Relaxed structures: amorphous SiO2/HfO2 with an oxide layer of 75% Ca and 25% Al

Each slab has the added oxide between SiO2 below and HfO2 above. Learned potentials melted, quenched and relaxed it. DFT then relaxed only its middle, for up to 12 steps.

A slab (Al2Ca6Hf24O105Si24), relaxed in r2SCAN:
161
Lattice="10.5 0 0 0 10.5 0 0 0 29" pbc="T T F"
O 4.412 6.795 5.458
O 7.144 5.593 5.559
O 6.762 8.245 5.597
O 9.366 8.758 5.606
O 7.743 0.365 5.792
O 1.712 7.989 5.788
O 9.973 4.476 6.04
O 1.966 5.513 5.994
Si 6.051 6.814 5.973
Si 2.872 6.86 6.178
Si 7.913 9.271 6.186
O 7.751 3.126 6.337
Si 8.308 4.665 6.362
Si 0.274 8.526 6.426
O 5.55 1.588 6.467
Si 7.18 1.645 6.667
Si 0.908 4.649 6.899
O 0.64 10.018 6.917
O 3.124 0.401 7.018
O 1.903 3.441 7.422
Si 4.538 0.977 7.585
O 5.881 6.712 7.584
O 10.245 7.582 7.625
O 8.402 5.485 7.76
O 3.268 7.054 7.756
O 7.734 9.245 7.835
Si 1.796 0.036 7.888
O 4.245 4.676 7.96
O 7.498 1.3 8.245
O 0.429 5.288 8.332
Si 4.544 6.226 8.342
Si 3.195 3.532 8.434
Si 9.655 6.299 8.41
O 5.365 10.351 8.435
O 4.045 2.17 8.543
O 1.057 1.199 8.782
Si 6.973 10.341 8.793
O 2.264 9.379 8.933
O 2.865 4.072 9.875
O 9.154 6.504 9.924
O 4.53 6.094 10.019
Si 1.31 1.463 10.383
O 7.012 10.226 10.358
Si 2.849 9.61 10.452
O 2.789 0.771 10.674
Si 4.089 4.649 10.826
O 9.84 8.749 10.793
O 4.209 8.982 10.887
O 1.145 2.916 11.061
O 5.185 3.564 11.087
O 0.215 0.653 11.272
Ca 5.36 1.362 11.257
Si 9.324 7.298 11.331
Ca 6.267 8.334 11.514
O 1.769 9.037 11.565
Si 0.236 9.596 11.808
O 2.985 4.814 12.126
O 0.044 6.634 12.202
O 8.12 7.489 12.324
Si 1.819 3.661 12.367
Ca 3.207 7.412 12.612
O 5.273 6.699 12.8
O 0.518 4.294 13.121
O 6.59 10.017 13.148
O 10.308 9.699 13.322
O 4.518 1.161 13.399
O 2.168 2.425 13.353
Ca 10.455 1.536 13.635
Si 0.29 5.841 13.584
O 4.12 9.158 13.919
Si 5.274 10.348 13.964
O 1.659 6.454 14.151
Ca 8.277 8.997 14.344
Si 5.618 6.458 14.351
O 6.032 4.943 14.725
O 9.644 5.863 14.747
Hf 3.2 1.778 14.979
O 4.112 6.794 15.14
O 6.546 7.583 15.07
O 9.137 0.716 15.176
O 9.27 3.341 15.344
O 4.302 3.18 15.512
O 5.389 0.044 15.6
Al 2.521 6.229 15.67
Hf 3.834 8.845 15.887
Si 9.193 4.87 15.973
O 2.616 10.439 15.988
Si 8.889 1.94 16.137
O 1.469 2.133 16.092
Hf 5.953 3.862 16.401
O 2.204 4.805 16.492
O 2.218 7.704 16.589
O 7.375 2.073 16.684
O 7.782 5.141 16.66
O 10.206 4.968 17.272
Ca 6.715 7.194 17.336
O 7.74 9.349 17.331
Hf 1.172 0.364 17.512
O 9.907 1.881 17.459
O 5.211 5.339 17.466
O 5.043 8.961 17.509
Hf 6.301 0.303 17.644
O 5.149 2.066 17.631
O 0.055 9.048 17.56
Hf 1.353 3.554 17.683
Al 1.441 7.921 18.271
O 2.205 1.709 18.523
O 2.34 9.51 18.584
O 2.898 4.012 18.932
O 8.303 7.206 18.938
Hf 9.061 9.153 18.903
O 2.925 7.085 19
O 7.778 0.542 19.133
Hf 9.289 5.474 19.141
Hf 4.041 2.254 19.222
O 8.11 3.869 19.207
Hf 4.23 5.51 19.178
Hf 9.008 2.118 19.311
Hf 4.082 8.8 19.279
O 5.071 0.229 19.486
O 10.432 0.318 19.517
O 0.181 3.725 19.543
O 0.3 7.203 19.5
O 5.29 3.781 19.749
O 5.407 7.25 19.655
O 4.206 2.018 21.288
O 9.46 2.017 21.264
O 4.205 5.517 21.287
O 9.458 5.515 21.264
O 4.205 9.017 21.288
O 9.458 9.016 21.264
O 1.488 2.01 21.473
O 6.733 2.019 21.472
O 1.487 5.512 21.471
O 6.732 5.517 21.472
O 1.488 9.012 21.474
O 6.73 9.018 21.474
Hf 0.373 3.761 21.749
Hf 0.372 7.262 21.749
Hf 0.373 0.261 21.752
Hf 5.617 0.268 21.769
Hf 5.617 3.767 21.77
Hf 5.617 7.266 21.77
Hf 2.953 2.011 22.871
Hf 8.21 2.016 22.852
Hf 2.952 5.511 22.869
Hf 8.21 5.515 22.852
Hf 2.953 9.011 22.871
Hf 8.209 9.016 22.852
O 4.248 0.265 23.244
O 9.501 0.266 23.22
O 4.248 3.765 23.245
O 9.503 3.763 23.22
O 4.248 7.263 23.244
O 9.502 7.266 23.219
O 1.805 0.261 23.292
O 7.062 0.269 23.287
O 1.805 3.761 23.287
O 7.063 3.768 23.288
O 1.805 7.261 23.287
O 7.063 7.266 23.286

A slab (Al2Ca6Hf24O105Si24), relaxed in r2SCAN:
161
Lattice="10.5 0 0 0 10.5 0 0 0 28" pbc="T T F"
O 4.008 6.889 5.156
O 0.987 2.714 5.294
O 1.86 5.415 5.282
O 1.375 8.033 5.34
O 0.278 0.039 5.487
O 5.607 4.732 5.526
O 6.736 7.254 5.541
O 9.162 8.438 5.694
Si 2.464 6.873 5.753
O 5.872 1.86 5.877
Si 0.933 4.253 5.916
Si 5.41 6.345 5.85
O 9.908 4.815 6.021
Si 0.179 8.973 5.993
Si 1.073 1.298 6.146
O 6.916 9.828 6.14
Si 6.163 3.413 6.344
Si 7.649 8.38 6.332
O 2.594 0.757 6.367
O 7.766 3.491 6.362
Si 6.219 0.589 6.874
Si 8.824 4.387 7.162
O 1.383 4.031 7.445
O 5.21 6.527 7.449
O 2.664 7.051 7.373
O 4.829 0.07 7.57
O 0.377 8.959 7.591
O 0.527 1.597 7.676
Si 3.307 0.58 7.822
O 5.564 3.476 7.844
O 8.032 5.595 7.842
O 7.77 8.082 7.942
O 7.292 1.156 7.986
Si 3.836 6.4 8.3
O 3.392 2.081 8.444
Si 0.557 3.048 8.424
O 9.531 3.603 8.402
O 3.46 4.846 8.422
Si 4.21 3.451 8.708
O 2.446 10.055 8.784
Si 8.005 6.824 8.889
Si 1.115 9.144 9.035
Si 7.356 1.212 9.599
O 4.082 7.114 9.7
O 9.332 7.048 9.752
O 1.315 7.713 9.818
O 1.178 3.063 9.907
O 6.877 6.425 9.964
O 6.578 10.306 10.019
O 8.897 1.076 10.134
O 0.19 9.855 10.155
O 6.848 2.528 10.26
O 4.512 3.475 10.291
Si 0.134 7.042 10.738
Al 5.416 6.964 10.757
O 0.39 5.409 10.869
Ca 7.414 4.358 11.011
Si 9.592 0.017 11.111
Si 1.207 4.047 11.188
Si 6.748 9.655 11.471
Si 4.244 4.189 11.691
O 2.658 4.512 11.724
O 8.38 9.506 11.715
O 5.185 5.539 11.788
O 5.89 8.313 11.766
O 10.361 7.493 12.252
O 0.397 3.409 12.417
O 6.157 0.21 12.537
O 10.226 0.565 12.485
O 4.755 3.387 12.982
O 8 4.774 13.203
O 2.596 1.628 13.259
Ca 10.242 5.472 13.357
Hf 0.753 1.849 13.744
O 7.576 2.193 13.661
Si 6.658 0.874 13.924
Ca 5.721 5.596 14.126
Ca 9.364 9.403 14.113
O 3.503 6.943 14.187
Ca 4.694 8.817 14.245
Si 8.091 3.592 14.327
Hf 3.779 2.572 14.579
O 5.21 1.105 14.657
O 9.641 3.503 14.845
O 7.42 10.302 14.817
O 1.357 5.213 14.854
O 0.463 0.273 14.991
O 3.869 4.556 15.138
Si 2.838 5.834 15.121
O 6.223 7.512 15.169
O 1.866 2.631 15.444
O 6.958 4.015 15.441
Hf 0.801 3.897 16.563
O 9.514 9.249 16.638
O 2.632 6.36 16.689
O 4.402 9.019 16.719
Ca 5.833 0.387 16.809
O 4.5 2.387 16.76
Hf 0.472 0.127 16.944
O 10.276 2.163 17.036
O 0.039 5.818 17.069
Hf 5.986 7.621 17.102
O 5.301 5.637 17.187
O 1.549 8.87 17.206
Hf 6.093 3.717 17.253
O 7.195 1.946 17.502
Al 1.121 7.198 17.631
O 7.817 7.035 17.834
O 6.857 9.328 17.916
O 2.315 3.91 17.965
O 2.163 0.624 18.074
O 7.718 4.198 18.332
Hf 3.619 5.687 18.417
Hf 8.674 8.956 18.375
Hf 3.281 9.152 18.39
Hf 3.419 2.138 18.456
Hf 8.866 2.308 18.451
Hf 9.078 5.663 18.485
O 9.711 0.344 18.798
O 4.584 0.424 18.901
O 10.151 3.904 18.926
O 2.319 7.235 18.934
O 4.782 7.479 18.896
O 10.152 7.472 18.919
O 4.778 3.834 18.953
O 3.6 2.155 20.571
O 8.851 2.158 20.559
O 3.6 5.654 20.571
O 8.854 5.66 20.556
O 3.596 9.162 20.571
O 8.85 9.169 20.557
O 0.882 2.159 20.762
O 6.128 2.156 20.765
O 0.883 5.656 20.759
O 6.128 5.659 20.757
O 0.88 9.161 20.764
O 6.126 9.159 20.758
Hf 10.266 0.411 21.044
Hf 10.268 3.907 21.042
Hf 10.27 7.408 21.04
Hf 5.012 0.408 21.054
Hf 5.015 3.907 21.051
Hf 5.014 7.408 21.052
Hf 7.606 2.157 22.147
Hf 7.605 5.659 22.142
Hf 7.603 9.159 22.143
Hf 2.352 2.156 22.157
Hf 2.351 5.654 22.155
Hf 2.35 9.157 22.157
O 3.648 0.407 22.532
O 8.899 0.411 22.52
O 3.648 3.903 22.527
O 8.899 3.909 22.513
O 3.649 7.406 22.527
O 8.901 7.411 22.51
O 1.204 0.409 22.578
O 6.458 0.406 22.576
O 1.204 3.908 22.578
O 6.459 3.911 22.573
O 1.207 7.405 22.573
O 6.46 7.41 22.571

A slab (Al2Ca6Hf24O105Si24), relaxed in r2SCAN:
161
Lattice="10.5 0 0 0 10.5 0 0 0 28" pbc="T T F"
O 7.545 0.778 5.036
O 10.329 0.141 5.152
O 1.851 8.677 5.264
O 4.796 1.503 5.38
O 2.276 0.732 5.53
O 6.737 3.185 5.548
O 2.401 5.958 5.482
Si 8.825 0.057 5.764
Si 6.364 1.635 5.793
O 4.416 7.71 5.765
O 8.548 8.969 5.759
Si 2.773 7.508 5.917
Si 1.202 10.078 5.857
O 2.776 3.269 6.04
O 6.147 5.694 5.96
Si 3.366 1.736 6.147
Si 2.027 4.667 6.449
O 0.393 4.509 6.496
Si 6.69 4.343 6.66
O 9.346 6.672 6.7
Si 5.548 6.995 6.721
Si 8.456 7.984 7.025
O 8.212 4.478 7.203
O 6.854 7.806 7.233
O 8.913 0.657 7.296
Si 9.656 5.201 7.311
O 6.475 1.238 7.375
O 0.888 9.844 7.448
O 2.497 7.604 7.517
O 3.584 1.217 7.662
O 5.593 3.934 7.802
O 2.55 5.073 7.938
O 4.798 6.534 8.081
O 9.142 8.653 8.329
Si 7.773 1.135 8.358
Si 3.217 6.475 8.428
Si 0.05 9.358 8.75
O 10.115 5.268 8.859
O 7.618 2.582 9.097
Si 3.602 1.559 9.244
Si 6.138 3.329 9.256
O 7.398 0.061 9.492
O 2.138 2.209 9.543
O 10.143 0.154 9.648
O 1.042 8.461 9.626
O 4.775 2.591 9.672
O 2.9 6.461 10.001
O 3.915 0.39 10.313
Si 10.209 5.229 10.471
O 6.4 4.197 10.603
O 0.75 4.051 10.801
Si 7.34 9.793 10.913
Si 1.539 2.684 10.965
O 7.763 8.302 10.964
Si 10.144 0.206 11.249
O 8.819 4.876 11.158
O 0.149 6.623 11.171
Si 0.908 8.037 11.176
O 0.502 1.531 11.6
Si 3.18 6.57 11.618
O 5.919 10.031 11.674
O 8.593 0.201 11.838
Si 4.539 0.443 11.86
Si 7.528 4.237 11.854
O 4.719 6.521 11.86
O 0.204 9.32 11.878
O 2.298 7.909 12.012
O 2.644 2.655 12.117
Ca 4.557 4.149 12.389
O 5.244 1.798 12.525
O 7.874 2.806 12.545
O 2.545 5.399 12.563
Ca 6.612 7.307 12.6
O 3.293 0.012 12.785
O 6.801 5.097 12.967
Al 6.681 1.982 13.524
Hf 1.761 1.454 13.676
Al 8.92 10.392 13.693
O 0.001 0.504 13.987
O 8.448 8.765 14.009
O 5.357 8.618 14.103
O 7.421 0.615 14.357
O 1.072 3.163 14.361
Ca 3.227 8.862 14.447
Hf 1.929 5.029 14.502
O 3.904 3.928 14.639
O 0.092 5.676 14.646
O 6.342 2.887 15.026
O 2.916 0.996 15.176
Ca 9.572 3.791 15.222
Hf 6.805 9.115 15.224
O 2.838 6.701 15.344
Ca 9.621 7.413 15.545
Si 4.996 3.484 15.698
O 7.301 7.245 15.687
O 1.966 4.579 16.679
O 5.287 4.768 16.749
O 2.108 9.542 16.712
O 8.186 9.862 16.683
O 5.266 10.046 16.74
Ca 6.923 1.188 16.858
O 4.715 2.401 16.949
O 8.346 5.013 16.875
Hf 3.316 0.629 17.053
Hf 3.276 6.112 17.21
Hf 6.773 6.274 17.285
O 10.102 2.907 17.461
O 4.933 7.279 17.518
O 10.162 8.025 17.697
O 2.311 1.898 18.155
Hf 1.42 3.622 18.34
O 7.065 2.635 18.439
O 2.255 7.154 18.405
Hf 1.376 8.891 18.422
Hf 8.736 3.887 18.48
O 7.195 7.772 18.521
Hf 8.711 9.195 18.466
Hf 5.322 3.614 18.63
Hf 5.354 8.998 18.55
O 3.467 4.651 18.877
O 3.529 9.975 18.918
O 6.726 5.052 19.024
O 6.861 10.283 19.021
O 10.407 4.873 19.092
O 10.377 10.222 19.061
O 1.64 3.73 20.668
O 5.141 3.729 20.666
O 8.644 3.731 20.664
O 1.633 8.981 20.661
O 5.142 8.98 20.661
O 8.652 8.982 20.661
O 1.64 1.008 20.855
O 5.142 1.005 20.857
O 8.643 1.008 20.852
O 1.639 6.256 20.857
O 5.14 6.255 20.858
O 8.641 6.257 20.853
Hf 6.891 5.141 21.148
Hf 10.389 5.139 21.148
Hf 3.389 10.394 21.144
Hf 6.894 10.393 21.142
Hf 10.392 10.389 21.146
Hf 3.388 5.14 21.151
Hf 5.142 2.477 22.247
Hf 8.643 2.475 22.246
Hf 1.638 7.728 22.245
Hf 5.141 7.727 22.244
Hf 8.643 7.727 22.244
Hf 1.64 2.474 22.25
O 3.391 3.77 22.623
O 6.893 3.769 22.619
O 10.387 3.767 22.622
O 3.387 9.02 22.612
O 6.894 9.02 22.612
O 10.392 9.019 22.624
O 3.391 1.328 22.672
O 6.892 1.328 22.671
O 10.391 1.324 22.673
O 3.389 6.581 22.673
O 6.891 6.579 22.671
O 10.388 6.575 22.673

A slab (Al2Ca6Hf24O105Si24), relaxed in r2SCAN:
161
Lattice="10.5 0 0 0 10.5 0 0 0 28" pbc="T T F"
O 6.318 6.711 5.042
O 3.939 5.173 5.065
O 8.316 8.392 5.221
O 1.421 1.264 5.296
O 9.181 1.003 5.362
O 1.202 4.577 5.361
O 3.978 0.631 5.497
O 5.67 9.144 5.529
O 0.269 9.429 5.497
O 8.992 4.563 5.559
O 10.44 6.802 5.568
O 6.534 1.057 5.721
Si 5.37 5.598 5.734
Si 6.825 8.054 5.803
Si 0.126 0.5 5.88
O 6.305 4.277 5.89
Si 9.786 8.22 5.927
Si 2.709 4.539 5.953
Si 10.389 5.257 6.041
Si 5.329 0.082 6.171
Si 2.78 1.459 6.165
O 3.137 3.019 6.25
Si 7.97 1.132 6.444
Si 7.769 4.099 6.549
O 8.038 2.604 7.079
O 4.993 6.322 7.135
O 2.613 5.385 7.337
O 7.034 8.044 7.432
O 0.086 0.824 7.492
O 9.595 8.329 7.543
O 8.042 10.459 7.556
O 2.591 0.856 7.666
O 10.423 5.112 7.676
O 5.168 0.045 7.794
O 7.86 4.992 7.898
Si 8.206 8.943 8.121
Si 3.793 6.082 8.178
Si 1.27 0.757 8.593
Si 9.235 4.966 8.768
O 3.26 7.478 8.758
O 9.7 3.583 9.443
O 4.25 5.115 9.386
Si 4.977 0.202 9.451
O 8.248 8.899 9.686
O 1.004 1.686 9.801
O 3.741 1.065 9.946
O 4.782 9.175 10.013
O 6.39 0.722 10.116
O 8.803 5.872 10.07
Si 3.559 8.159 10.211
O 8.986 1.286 10.27
Si 10.11 2.437 10.472
O 2.126 8.839 10.586
Si 4.649 5.473 10.92
O 6.263 5.424 11.017
Si 7.619 0.965 11.134
O 4.053 6.975 11.226
Si 8.591 8.694 11.251
Si 7.775 5.919 11.377
O 10.152 8.342 11.471
Ca 2.535 1.562 11.727
O 7.664 7.497 11.787
O 0.18 2.797 11.891
O 3.878 4.426 11.885
Si 1.079 9.06 11.858
O 8.113 10.081 11.946
O 0.813 0.112 12.024
O 7.561 2.052 12.277
O 8.275 5.16 12.689
O 3.544 10.148 13.021
Ca 9.732 1.213 13.199
O 1.739 8.352 13.162
O 4.115 2.378 13.444
Si 3.959 4.037 13.503
Al 4.536 0.756 14.008
Ca 6.844 3.045 14.117
O 5.29 4.705 14.107
Si 2.675 9.386 14.289
O 2.67 4.452 14.352
Al 8.683 5.474 14.365
O 6.201 0.738 14.459
Ca 1.463 6.425 14.541
O 9.745 6.793 14.813
O 1.303 10.23 14.789
O 8.874 3.824 14.967
Ca 5.49 6.858 15.022
O 3.16 7.993 15.144
O 9.139 0.45 15.23
O 3.681 0.002 15.324
O 7.431 6.008 15.524
Hf 7.348 0.221 15.973
O 7.24 8.724 16.09
Hf 0.294 0.205 16.381
O 7.245 2.246 16.594
Hf 8.664 7.293 16.569
Ca 3.253 3.998 16.684
O 1.857 6.023 16.765
O 4.636 5.912 16.942
O 9.983 8.902 16.929
O 4.624 2.049 16.971
O 10.077 2.151 16.982
Hf 8.748 3.642 16.981
O 1.924 1.399 17.225
O 9.614 5.505 17.176
O 4.714 8.973 17.17
Hf 3.611 0.301 17.294
Hf 3.229 7.445 17.376
O 2.084 9.34 17.425
O 6.97 0.195 18.061
O 7.157 7.18 18.231
O 7.152 4.051 18.267
Hf 5.993 2.223 18.37
O 1.88 3.92 18.467
Hf 0.696 5.575 18.483
Hf 6.109 8.908 18.545
Hf 0.746 2.292 18.646
Hf 5.843 5.568 18.569
Hf 0.585 8.794 18.693
O 10.474 0.274 18.877
O 1.937 7.245 18.934
O 4.749 3.832 19.029
O 9.858 3.762 19.032
O 4.608 0.36 19.075
O 4.65 7.32 19.091
O 9.853 7.264 19.064
O 0.61 2.049 20.694
O 5.86 2.05 20.696
O 0.61 5.558 20.691
O 5.86 5.554 20.695
O 0.612 9.056 20.693
O 5.861 9.055 20.695
O 3.333 2.059 20.889
O 8.582 2.06 20.889
O 3.333 5.558 20.89
O 8.582 5.559 20.888
O 3.333 9.058 20.888
O 8.584 9.057 20.889
Hf 4.448 0.308 21.178
Hf 9.698 0.308 21.177
Hf 4.447 3.809 21.182
Hf 9.696 3.81 21.178
Hf 4.448 7.309 21.179
Hf 9.698 7.308 21.176
Hf 1.862 2.055 22.278
Hf 7.113 2.056 22.28
Hf 1.861 5.557 22.278
Hf 7.113 5.557 22.28
Hf 1.862 9.057 22.278
Hf 7.114 9.056 22.279
O 0.569 0.308 22.65
O 0.57 3.809 22.647
O 0.569 7.31 22.65
O 3.01 0.307 22.702
O 5.82 0.309 22.651
O 8.261 0.307 22.702
O 3.01 3.807 22.706
O 5.82 3.807 22.653
O 8.261 3.809 22.705
O 3.01 7.307 22.703
O 5.82 7.311 22.651
O 8.261 7.306 22.704

A slab (Al2Ca6Hf24O105Si24), relaxed in r2SCAN:
161
Lattice="10.5 0 0 0 10.5 0 0 0 29" pbc="T T F"
O 1.486 5.811 5.37
O 2.027 2.975 5.626
O 1.448 0.438 5.664
O 0.643 8.482 5.727
O 9.312 0.175 6.045
O 3.98 1.221 6.042
O 10.128 4.132 6.123
Si 1.259 4.335 6.084
O 6.756 0.891 6.207
Si 1.515 7.2 6.28
O 5.111 9.277 6.288
Si 0.287 9.986 6.286
Si 2.407 1.551 6.36
O 3.102 7.544 6.493
Si 5.26 0.381 6.612
Si 8.188 0.898 7.019
Si 4.492 8.036 7.171
O 8.543 2.497 7.346
O 7.865 5.227 7.3
Si 9.067 4.085 7.379
O 5.612 6.841 7.367
O 1.867 4.511 7.587
O 0.76 6.857 7.686
O 0.387 9.993 7.909
O 2.063 1.444 7.99
O 5.217 0.581 8.213
Si 6.961 6.324 8.165
O 8.077 10.421 8.364
Si 0.943 5.465 8.507
O 10.018 4.666 8.63
O 7.754 7.709 8.598
O 4.125 8.691 8.628
Si 0.948 0.635 8.911
O 6.426 5.33 9.337
Si 7.776 9.155 9.3
Si 4.861 9.972 9.321
O 10.244 1.608 9.491
O 7.874 3.025 9.88
O 6.296 9.354 9.9
O 1.506 5.874 9.972
Ca 0.652 8.274 10.09
O 9.1 9.09 10.213
O 1.625 10.396 10.152
Si 7.263 4.468 10.467
Si 9.008 2.011 10.566
O 4.303 0.122 10.655
O 8.366 5.598 10.844
O 8.541 0.648 11.324
O 9.473 3.076 11.689
O 6.273 4.109 11.657
Si 1.311 5.724 11.652
O 10.478 6.635 11.821
Si 9.08 9.608 11.934
Al 1.429 0.16 11.95
O 0.204 9.432 12.043
O 4.482 2.258 12.12
O 8.293 8.026 12.131
Si 4.311 0.643 12.227
O 1.208 4.235 12.168
Si 8.838 6.463 12.154
O 2.553 6.498 12.312
O 0.912 1.66 12.59
Si 0.189 3.082 12.746
O 2.92 0.037 12.756
Si 5.305 3.493 12.803
O 4.207 4.665 13.164
O 5.365 0.106 13.333
O 8.419 5.713 13.449
Si 3.643 6.158 13.519
Ca 6.556 8.655 13.524
O 8.658 9.964 13.53
O 4.731 7.341 13.661
O 6.085 3.178 14.16
O 10.26 3.237 14.265
Ca 8.144 4.062 14.762
Ca 1.133 1.499 15.034
O 3.085 6.072 15.042
O 9.217 7.843 15.027
Si 9.351 9.517 14.978
O 0.374 9.944 15.117
O 3.385 1.948 15.165
Hf 4.501 0.347 15.323
O 5.929 9.094 15.578
O 3.331 9.335 15.634
Ca 4.431 3.988 15.665
Hf 4.462 7.573 15.866
O 5.721 5.907 15.993
O 8.39 10.045 16.139
Si 9.291 6.999 16.399
O 8.635 5.516 16.504
O 5.407 0.68 17.116
O 0.251 7.186 17.12
Ca 1.578 9.47 17.132
O 0.204 1.275 17.379
Hf 6.848 9.671 17.424
O 3.116 7.423 17.537
O 8.267 7.736 17.514
O 5.705 7.791 17.641
O 2.795 0.896 17.708
O 6.29 3.921 17.687
O 0.548 4.247 17.712
O 3.139 4.215 17.657
Hf 6.789 5.99 17.697
Hf 1.767 5.897 18.035
O 7.761 0.976 18.097
Hf 1.622 2.506 18.176
Al 6.882 2.438 18.489
O 0.155 9.482 18.914
Hf 9.57 0.741 19.029
Hf 4.205 0.633 19.107
Hf 4.456 4.153 19.236
Hf 4.343 7.842 19.216
Hf 9.555 7.87 19.219
O 5.51 9.601 19.189
Hf 9.691 4.356 19.294
O 5.444 5.92 19.252
O 5.422 2.314 19.43
O 8.238 5.889 19.465
O 0.322 6.128 19.47
O 0.221 2.474 19.614
O 8.205 2.891 19.566
O 3.028 9.412 19.642
O 8.236 9.415 19.614
O 2.961 2.562 19.707
O 2.958 5.938 19.669
O 4.136 0.751 21.301
O 9.383 0.761 21.289
O 4.14 4.254 21.299
O 9.385 4.258 21.293
O 4.141 7.746 21.304
O 9.388 7.755 21.294
O 1.61 0.746 21.485
O 6.856 0.761 21.493
O 1.61 4.246 21.487
O 6.858 4.263 21.498
O 1.614 7.745 21.492
O 6.859 7.758 21.496
Hf 2.726 2.498 21.778
Hf 7.972 2.511 21.778
Hf 2.728 5.994 21.782
Hf 7.974 6.01 21.782
Hf 2.726 9.497 21.783
Hf 7.971 9.51 21.776
Hf 0.136 0.749 22.873
Hf 5.388 0.756 22.887
Hf 0.138 4.247 22.876
Hf 5.387 4.256 22.889
Hf 0.139 7.747 22.878
Hf 5.389 7.754 22.891
O 9.344 2.506 23.249
O 9.341 9.51 23.247
O 1.286 2.495 23.3
O 4.093 2.506 23.256
O 6.536 2.507 23.309
O 1.283 5.994 23.301
O 4.09 5.998 23.264
O 6.536 6.01 23.314
O 9.342 6.004 23.255
O 1.281 9.496 23.3
O 4.09 9.503 23.262
O 6.533 9.508 23.306

A slab (Al2Ca6Hf24O105Si24), relaxed in r2SCAN:
161
Lattice="10.5 0 0 0 10.5 0 0 0 29" pbc="T T F"
O 3.78 10.468 5.427
O 1.109 0.936 5.506
O 9.047 0.356 5.716
O 6.567 9.819 5.686
O 8.426 7.992 5.844
Si 2.573 0.771 6.186
Si 8.095 9.594 6.218
Si 10.237 1.318 6.341
O 6.473 6.124 6.343
O 10.096 2.97 6.351
Si 5.128 10.182 6.351
O 3.135 2.263 6.525
O 8.878 5.301 6.59
Si 7.968 6.648 6.7
O 5.051 3.951 6.87
O 5.435 1.147 7.033
O 4.681 8.892 7.236
Si 4.541 2.48 7.321
Si 9.962 4.317 7.313
Si 5.628 5.337 7.493
O 0.673 5.413 7.592
O 2.347 10.496 7.622
O 8.275 9.634 7.831
O 10.433 0.871 7.895
O 2.32 7.533 8.011
O 4.578 6.407 8.101
Si 3.906 7.888 8.25
O 7.896 7.128 8.269
Si 0.96 6.769 8.486
O 10.276 7.886 8.474
Si 1.273 0.52 8.726
O 6.603 4.826 8.692
O 9.624 3.639 8.76
Si 8.754 8.41 8.782
O 4.354 2.448 8.928
O 1.85 1.86 9.402
O 4.324 8.367 9.756
O 1.032 9.997 9.931
Si 3.156 2.569 9.99
O 1.137 6.329 10.021
Si 6.651 5.091 10.313
Si 9.431 3.869 10.38
O 8.5 8.434 10.367
O 2.494 3.947 10.517
O 3.655 6.035 10.53
O 8.272 5.051 10.627
O 6.102 6.552 10.83
Si 2.212 5.479 10.939
Si 4.615 7.259 10.939
O 5.888 3.873 11.071
O 8.868 2.526 11.156
O 0.168 4.358 11.25
O 3.834 2.049 11.352
Si 0.792 10.08 11.567
O 9.666 10.195 11.742
Ca 10.093 6.498 11.805
Si 8.441 9.166 11.832
Si 4.995 2.971 12.123
O 1.158 8.575 12.101
O 6.983 9.826 12.066
O 1.432 0.795 12.337
O 4.121 7.802 12.375
O 1.909 6.016 12.458
O 5.928 1.774 12.683
Si 8.778 2.455 12.771
Ca 1.878 2.871 12.804
Al 2.449 7.713 12.919
O 8.792 8.068 12.982
O 4.173 3.869 13.143
Si 6.75 0.487 13.202
O 8.276 1.079 13.374
O 7.816 3.609 13.502
O 10.112 3.008 13.644
O 9.48 5.617 13.841
Si 9.117 4.158 14.388
Al 8.441 6.952 14.37
O 6.286 0.047 14.637
O 2.166 8.287 14.575
O 6.8 6.737 14.669
Ca 5.042 5.387 14.791
Ca 0.002 9.31 15.065
Ca 6.742 2.127 15.764
O 9.309 7.509 15.753
Si 3.171 8.574 15.827
Ca 6.335 8.652 15.8
O 9.234 0.225 15.912
O 8.834 3.937 15.927
O 4.267 7.366 15.85
O 3.764 10.067 15.901
O 4.944 3.557 16.005
O 2.531 8.398 17.337
O 5.516 1.627 17.643
O 2.951 1.93 17.641
O 2.853 5.324 17.603
O 0.082 8.987 17.619
O 7.95 8.954 17.626
O 0.157 1.93 17.718
O 8.073 1.936 17.665
O 5.427 5.517 17.699
Hf 9.258 0.198 17.829
Hf 4.114 3.637 17.779
O 10.339 5.427 17.757
Hf 9.387 7.337 17.78
O 5.22 8.856 17.835
Hf 4.088 0.221 17.857
Hf 9.428 3.529 17.907
Hf 4.027 7 18.05
O 7.809 6.925 19.006
O 7.849 3.86 19.137
Hf 1.521 1.87 19.2
Hf 6.726 1.857 19.235
Hf 1.42 5.338 19.18
Hf 1.379 8.854 19.207
Hf 6.674 8.925 19.237
O 2.607 10.496 19.217
Hf 6.577 5.391 19.304
O 2.531 3.647 19.428
O 7.817 0.148 19.455
O 2.564 7.099 19.483
O 5.304 3.575 19.581
O 0.01 7.245 19.61
O 0.102 0.114 19.658
O 5.301 0.147 19.683
O 0.042 3.623 19.668
O 5.303 7.132 19.732
O 1.194 1.882 21.333
O 6.447 1.883 21.338
O 1.197 5.378 21.331
O 6.446 5.384 21.339
O 1.196 8.88 21.333
O 6.449 8.879 21.337
O 3.921 1.885 21.535
O 9.167 1.883 21.526
O 3.919 5.386 21.533
O 9.169 5.386 21.526
O 3.919 8.887 21.535
O 9.171 8.883 21.527
Hf 5.035 0.135 21.826
Hf 10.284 0.135 21.815
Hf 5.035 3.637 21.823
Hf 10.284 3.634 21.813
Hf 5.033 7.137 21.825
Hf 10.285 7.134 21.814
Hf 2.448 1.884 22.919
Hf 7.701 1.882 22.921
Hf 2.447 5.382 22.919
Hf 7.702 5.384 22.92
Hf 2.446 8.883 22.92
Hf 7.703 8.881 22.921
O 1.155 0.134 23.288
O 3.595 0.135 23.35
O 6.409 0.133 23.295
O 8.85 0.133 23.342
O 1.154 3.635 23.287
O 3.595 3.634 23.347
O 6.407 3.637 23.296
O 8.848 3.634 23.339
O 1.153 7.134 23.288
O 3.593 7.134 23.348
O 6.407 7.139 23.295
O 8.85 7.132 23.344
